Relaxed structures: Im-3m Na(100) on Pm-3m BaZrO3(100)

1 cell of Na(100) on 1 of BaZrO3(100), with [010] along [010]; the film is strained by +0.3% and +0.3% in the plane and +0.1% along its normal. The learned potential PET-MAD placed the film on the substrate, for up to three pairs of terminations. DFT then relaxed up to 6 Å on each side of the interface, with the rest of the substrate held and the rest of the film rigid, and the same atoms of each slab alone.

The interface (Ba5Na6O15Zr5), relaxed in r2SCAN+rVV10:
31
Lattice="4.1947 0 0 0 4.1947 0 0 0 44.8" pbc="T T F"
O 2.089 2.092 6.896
Ba 0.007 0.002 7.047
Zr 2.098 2.097 8.938
O 4.193 2.091 8.964
O 2.095 4.192 8.964
O 2.097 2.096 11.089
Ba 0 4.194 11.111
O 2.097 0 13.178
O 0 2.097 13.178
Zr 2.097 2.097 13.178
Ba 0 0 15.275
O 2.097 2.097 15.275
O 2.097 0 17.373
O 0 2.097 17.373
Zr 2.097 2.097 17.373
Ba 0 0 19.47
O 2.097 2.097 19.47
O 2.098 0 21.563
O 0 2.098 21.563
Zr 2.098 2.098 21.551
Ba 0 0.002 23.663
O 2.098 2.097 23.663
O 2.098 0.001 25.697
O 0 2.098 25.698
Zr 2.098 2.1 25.711
Na 0.001 0.004 27.362
Na 2.103 2.106 29.658
Na 0.007 0.013 31.908
Na 2.105 2.112 34.18
Na 4.194 0.004 36.258
Na 2.098 2.105 38.365

The strained slab of Im-3m Na(100) alone (Na6), relaxed in r2SCAN+rVV10:
6
Lattice="4.1947 0 0 0 4.1947 0 0 0 24" pbc="T T F"
Na 0.008 0.02 6.561
Na 2.104 2.116 8.696
Na 0.006 0.018 10.861
Na 2.106 2.117 13.055
Na 0 0.009 15.133
Na 2.098 2.11 17.24

The interface (Ba5Na6O15Zr5), relaxed in r2SCAN+rVV10:
31
Lattice="4.1947 0 0 0 4.1947 0 0 0 44.8" pbc="T T F"
O 0.002 2.095 6.686
Zr 2.095 2.093 6.714
O 2.101 4.192 6.688
Ba 4.193 4.192 8.621
O 2.1 2.096 8.697
O 0.001 2.095 10.808
Zr 2.095 2.096 10.817
O 2.1 4.194 10.809
Ba 0 0 12.892
O 2.097 2.097 12.892
O 2.097 0 14.989
O 0 2.097 14.989
Zr 2.097 2.097 14.989
Ba 0 0 17.087
O 2.097 2.097 17.087
O 2.097 0 19.184
O 0 2.097 19.184
Zr 2.097 2.097 19.184
Ba 0 0 21.251
O 2.097 2.097 21.277
O 2.098 0 23.383
O 0 2.098 23.383
Zr 2.098 2.098 23.41
Ba 0.001 0.001 25.318
O 2.097 2.097 25.471
Na 2.098 2.098 27.79
Na 0.002 0.001 29.941
Na 2.1 2.099 32.221
Na 0.004 0.002 34.505
Na 2.092 2.089 36.583
Na 4.191 4.19 38.69
